Relaxed surfaces of Sr2V5O9 (P4/mmm)

Miller indices refer to the conventional cell with roughly a = 3.9 Å, c = 11.6 Å. A slab's termination, or an adsorbate's site, needn't be the most stable one. Unless it was free, the lattice is the bulk crystal's, which may come from another functional.

A (104) slab (45 O, 10 Sr and 25 V atoms, net moment 4.9 μB), relaxed in r2SCAN with the first 32 atoms held:
80
Lattice="3.87 0 0 0 19.3313 0 0 0 26.6106" pbc="T T F"
O 1.935 4.627 11.189
Sr 0 14.276 11.166
O 1.935 7.334 11.577
O 0 16.991 11.565
V 1.935 16.994 11.569
O 0 0.369 11.957
V 1.935 0.369 11.957
O 1.935 10.034 11.957
O 0 3.078 12.348
V 1.935 3.075 12.344
O 1.935 12.735 12.336
Sr 0 5.793 12.747
O 1.935 15.441 12.724
O 0 8.485 13.116
V 1.935 8.485 13.116
V 0 18.15 13.116
O 1.935 1.528 13.507
Sr 0 11.177 13.484
O 1.935 4.235 13.895
O 0 13.892 13.883
V 1.935 13.895 13.887
O 1.935 6.935 14.275
O 0 16.601 14.275
V 1.935 16.601 14.275
O 1.935 9.636 14.654
O 0 19.31 14.666
V 1.935 19.307 14.662
O 1.935 12.342 15.042
Sr 0 2.694 15.065
O 0 5.386 15.434
V 1.935 5.386 15.434
V 0 15.051 15.434
O 0 7.652 7.666
O 1.935 18.517 7.784
V 1.935 8.12 7.912
O 1.935 2.196 8.137
O 1.935 5.185 8.331
Sr 0 11.54 8.251
O 0 14.501 8.337
V 0 5.685 8.368
V 1.935 14.475 8.559
O 1.935 9.8 8.736
V 1.935 0.517 8.83
Sr 0 17.389 8.991
O 1.935 12.72 9.179
O 0 0.7 9.266
V 1.935 3.429 9.394
O 0 3.506 9.562
O 1.935 15.787 9.894
V 1.935 6.096 10.181
O 0 6.344 10.171
O 1.935 18.561 10.406
Sr 0 8.832 10.621
O 0 11.455 10.634
V 0 1.946 10.72
V 1.935 11.521 10.819
Sr 0 8.109 15.729
O 1.935 17.732 15.809
O 1.935 1.143 16.227
O 0 10.702 16.18
V 1.935 10.829 16.223
O 0 13.516 16.599
V 1.935 13.515 16.663
O 1.935 3.938 16.795
O 0 16.234 16.941
O 1.935 6.579 17.116
V 1.935 16.403 17.303
O 1.935 9.257 17.579
V 0 11.922 17.564
V 1.935 2.194 17.672
O 0 2.436 17.666
Sr 0 19.015 17.745
Sr 0 5.019 17.89
O 1.935 14.675 17.967
O 1.935 17.581 18.483
V 1.935 7.649 18.62
V 1.935 10.567 18.876
O 1.935 1.136 18.952
O 0 7.333 19.033
O 0 10.986 19.164

A (001) slab (9 O, 2 Sr and 5 V atoms, net moment 0.1 μB), relaxed in r2SCAN with the first 5 atoms held:
16
Lattice="3.87 0 0 0 3.87 0 0 0 25.0467" pbc="T T F"
Sr 0 0 11.529
O 1.935 1.935 11.542
O 1.935 0 13.474
O 0 1.935 13.474
V 1.935 1.935 13.479
O 1.935 1.935 7.683
Sr 0 0 7.876
O 1.935 0 9.607
O 0 1.935 9.607
V 1.935 1.935 9.582
O 0 0 15.374
V 1.935 0 15.442
V 0 1.935 15.442
V 1.935 1.935 17.217
O 1.935 0 17.328
O 0 1.935 17.328

A (112) slab (45 O, 10 Sr and 25 V atoms, net moment 11 μB), relaxed in r2SCAN:
80
Lattice="5.473 0 0 0 12.8071 0 0 0 27.7703" pbc="T T F"
O 0.512 11.109 7.673
O 3.618 12.312 7.968
V 5.4 6.835 8.09
Sr 2.577 9.987 8.14
V 2.736 3.758 8.247
O 3.878 7.707 8.254
O 1.225 7.908 8.457
O 5.399 5.203 8.847
V 5.026 11.895 8.794
O 4.07 2.909 9.267
O 1.332 2.952 9.26
O 0.044 0.529 9.683
V 2.676 7.095 9.659
Sr 2.585 0.743 9.853
O 4.33 10.837 10.029
V 1.221 4.621 10.224
V 4.14 4.65 10.24
O 1.645 11.089 10.179
V 5.424 2.431 10.531
O 2.731 8.689 10.633
Sr 5.469 8.739 10.721
O 1.322 6.393 10.928
O 4.099 6.402 10.94
O 2.694 4.079 11.393
V 2.692 10.453 11.425
O 1.306 1.758 11.787
O 4.09 1.764 11.766
V 5.458 5.767 12.192
O 2.8 12.237 12.22
Sr 5.461 12.216 12.239
V 1.244 3.515 12.55
V 4.162 3.52 12.541
O 1.375 9.925 12.645
O 4.113 9.926 12.625
V 2.721 1.109 13.043
Sr 2.747 7.544 13.048
O 5.46 7.606 13.046
O 1.337 5.237 13.45
O 4.093 5.23 13.44
O 5.435 2.895 13.885
V 0.009 9.299 13.885
O 1.337 0.554 14.321
O 4.093 0.56 14.33
V 2.721 4.682 14.727
O 5.46 10.991 14.724
Sr 2.747 11.054 14.722
O 1.375 8.672 15.125
O 4.113 8.672 15.145
V 1.244 2.276 15.221
V 4.162 2.271 15.23
Sr 5.461 6.382 15.531
V 5.458 0.023 15.578
O 2.8 6.361 15.551
O 1.306 4.033 15.984
O 4.09 4.026 16.004
V 2.692 8.145 16.345
O 2.694 1.712 16.377
O 1.322 12.204 16.843
O 4.099 12.195 16.83
Sr 5.469 9.859 17.049
O 2.731 9.909 17.137
V 5.424 3.36 17.239
V 4.14 1.141 17.53
V 1.221 1.17 17.547
O 1.645 7.509 17.591
O 4.33 7.761 17.742
Sr 2.585 5.047 17.917
O 0.044 5.262 18.087
V 2.676 11.503 18.111
O 1.332 2.838 18.51
O 4.07 2.882 18.503
O 5.399 0.588 18.923
V 5.026 6.702 18.976
O 1.225 10.689 19.314
V 2.736 2.032 19.523
O 3.878 10.89 19.517
Sr 2.577 8.61 19.63
V 5.4 11.763 19.68
O 3.618 6.286 19.802
O 0.512 7.488 20.097

A (103) slab (36 O, 8 Sr and 20 V atoms, net moment 1.7 μB), relaxed in r2SCAN with the first 22 atoms held:
64
Lattice="3.87 0 0 0 16.397 0 0 0 26.3313" pbc="T T F"
O 1.935 2.709 11.805
O 1.935 5.436 11.799
O 1.935 8.163 11.793
O 1.935 10.897 11.795
V 0 13.635 11.799
O 1.935 16.372 11.804
Sr 0 6.783 13.15
Sr 0 1.349 13.181
O 0 4.066 13.166
V 1.935 4.066 13.166
O 0 9.527 13.161
V 1.935 9.531 13.165
O 0 12.265 13.166
V 1.935 12.265 13.166
O 0 15.002 13.17
V 1.935 14.998 13.167
O 1.935 2.696 14.532
O 1.935 5.423 14.526
O 1.935 8.157 14.528
V 0 10.895 14.532
O 1.935 13.632 14.537
O 1.935 16.366 14.538
O 0 4.395 7.125
O 0 0.697 7.518
V 1.935 4.092 7.591
V 1.935 1.158 7.735
Sr 0 6.755 8.049
O 1.935 2.631 8.828
O 1.935 5.31 8.974
O 1.935 7.926 9.035
O 1.935 10.733 9.121
V 0 0.029 9.246
O 1.935 13.678 9.203
V 1.935 12.06 10.107
V 1.935 1.304 10.428
O 0 1.438 10.436
Sr 0 9.529 10.439
O 0 14.991 10.431
V 1.935 14.99 10.353
Sr 0 4.049 10.53
O 0 6.727 10.478
V 1.935 6.813 10.497
O 0 12.261 10.473
Sr 0 3.944 15.672
V 1.935 6.802 15.774
O 0 12.314 15.845
Sr 0 14.909 15.778
V 1.935 1.354 15.897
O 0 9.574 15.898
V 1.935 12.192 15.946
O 0 1.369 15.967
V 1.935 9.756 15.959
O 0 6.579 16.056
O 1.935 13.835 17.19
O 1.935 10.919 17.262
O 1.935 2.954 17.39
O 1.935 0.26 17.583
O 1.935 6.527 17.848
V 0 6.301 17.947
V 1.935 4.556 18.339
Sr 0 1.497 18.403
V 1.935 15.024 18.464
O 0 4.527 18.753
O 0 15.251 18.858

A (101) slab (27 O, 6 Sr and 15 V atoms, net moment 1.5 μB), relaxed in r2SCAN with the first 20 atoms held:
48
Lattice="3.87 0 0 0 12.2084 0 0 0 26.4113" pbc="T T F"
O 0 4.264 11.37
V 1.935 4.264 11.37
O 0 10.368 11.37
V 1.935 10.368 11.37
O 1.935 6.1 11.984
O 1.935 12.19 11.979
O 0 1.814 12.592
V 1.935 1.819 12.593
Sr 0 7.946 12.601
V 0 3.651 13.206
O 1.935 9.755 13.206
O 0 5.487 13.819
V 1.935 5.482 13.818
Sr 0 11.564 13.81
O 1.935 1.201 14.427
O 1.935 7.319 14.432
O 0 3.037 15.041
V 1.935 3.037 15.041
O 0 9.141 15.041
V 1.935 9.141 15.041
O 0 11.461 7.537
V 1.935 11.815 7.782
O 1.935 1.283 8.258
O 1.935 7.519 8.32
O 0 3.396 8.541
V 1.935 3.129 8.918
Sr 0 9.223 8.969
O 1.935 10.876 9.383
V 0 4.9 9.651
V 1.935 6.876 9.862
O 0 6.736 9.975
Sr 0 0.606 10.208
O 1.935 2.422 10.661
O 1.935 8.519 10.77
O 1.935 10.999 15.568
O 1.935 4.885 15.691
O 0 0.577 16.248
V 1.935 0.613 16.268
Sr 0 6.839 16.34
O 1.935 8.678 16.806
V 0 2.353 17.045
Sr 0 10.406 17.28
O 0 4.204 17.506
V 1.935 4.527 17.519
O 1.935 6.058 18.15
O 1.935 11.955 18.091
V 1.935 1.457 18.595
O 0 1.72 18.83

A (101) slab (27 O, 6 Sr and 15 V atoms, net moment 1.1 μB), relaxed in r2SCAN with the first 21 atoms held:
48
Lattice="3.87 0 0 0 12.2084 0 0 0 25.8023" pbc="T T F"
O 0 4.264 10.761
V 1.935 4.264 10.761
O 0 10.368 10.761
V 1.935 10.368 10.761
O 1.935 6.1 11.375
O 1.935 12.19 11.37
O 0 1.814 11.983
V 1.935 1.819 11.984
Sr 0 7.946 11.992
V 0 3.651 12.597
O 1.935 9.755 12.597
O 0 5.487 13.21
V 1.935 5.482 13.209
Sr 0 11.564 13.201
O 1.935 1.201 13.818
O 1.935 7.319 13.823
O 0 3.037 14.432
V 1.935 3.037 14.432
O 0 9.141 14.432
V 1.935 9.141 14.432
O 1.935 10.964 15.041
O 1.935 1.322 7.743
O 1.935 7.485 7.802
O 0 3.492 7.902
V 1.935 2.919 8.188
Sr 0 9.157 8.484
O 1.935 10.821 8.982
V 0 4.92 9.06
V 1.935 6.815 9.347
O 0 6.754 9.447
Sr 0 0.48 9.519
O 1.935 2.461 10.065
O 1.935 8.495 10.248
O 1.935 4.889 15.064
Sr 0 6.682 15.61
O 0 0.589 15.658
V 1.935 0.589 15.667
V 0 2.385 16.442
O 1.935 8.646 16.404
V 1.935 4.293 16.831
Sr 0 10.375 16.768
O 0 4.245 16.944
O 1.935 6.086 17.525
O 1.935 11.974 17.519
V 1.935 1.471 17.993
V 1.935 7.773 18.016
O 0 1.749 18.231
O 0 8.108 18.279

A (103) slab (36 O, 8 Sr and 20 V atoms, net moment 1.2 μB), relaxed in r2SCAN with the first 32 atoms held:
64
Lattice="3.87 0 0 0 16.397 0 0 0 24.9867" pbc="T T F"
O 0 1.348 10.449
V 1.935 1.348 10.449
V 1.935 4.082 10.449
O 0 9.547 10.449
V 1.935 9.547 10.449
Sr 0 12.264 10.433
O 0 15.008 10.444
V 1.935 15.011 10.448
O 0 4.085 10.453
Sr 0 6.829 10.464
O 1.935 2.715 11.819
O 1.935 5.45 11.821
O 1.935 8.176 11.815
O 1.935 10.903 11.809
O 1.935 13.638 11.81
V 0 16.375 11.815
O 0 1.345 13.186
V 1.935 1.342 13.182
Sr 0 4.089 13.197
O 0 6.806 13.181
V 1.935 6.806 13.181
Sr 0 9.523 13.166
O 0 12.268 13.177
V 1.935 12.271 13.18
O 0 15.005 13.181
V 1.935 15.005 13.181
O 1.935 5.436 14.548
O 1.935 8.163 14.542
O 1.935 10.897 14.543
V 0 13.635 14.548
O 1.935 2.709 14.554
O 1.935 16.372 14.552
O 0 7.185 7.15
O 0 12.32 7.292
O 0 1.3 7.557
O 0 4.055 7.617
V 1.935 6.885 7.607
V 1.935 1.34 7.746
V 1.935 12.312 7.699
V 1.935 4.179 7.866
Sr 0 9.548 7.944
Sr 0 15.123 7.946
O 1.935 8.26 8.884
O 1.935 10.918 8.887
O 1.935 13.739 8.863
V 0 2.764 9.023
O 1.935 5.617 9.047
O 1.935 16.35 9.006
O 0 4.146 15.844
Sr 0 6.638 15.835
V 1.935 9.564 15.807
O 0 15.015 15.85
O 0 12.263 15.912
Sr 0 1.615 16.094
V 1.935 12.332 16.076
V 1.935 4.186 16.199
V 1.935 15.296 16.218
O 0 9.222 16.293
O 1.935 5.614 17.108
O 1.935 13.684 17.146
O 1.935 0.158 17.244
O 1.935 2.905 17.239
V 0 10.891 17.252
O 1.935 10.799 17.471
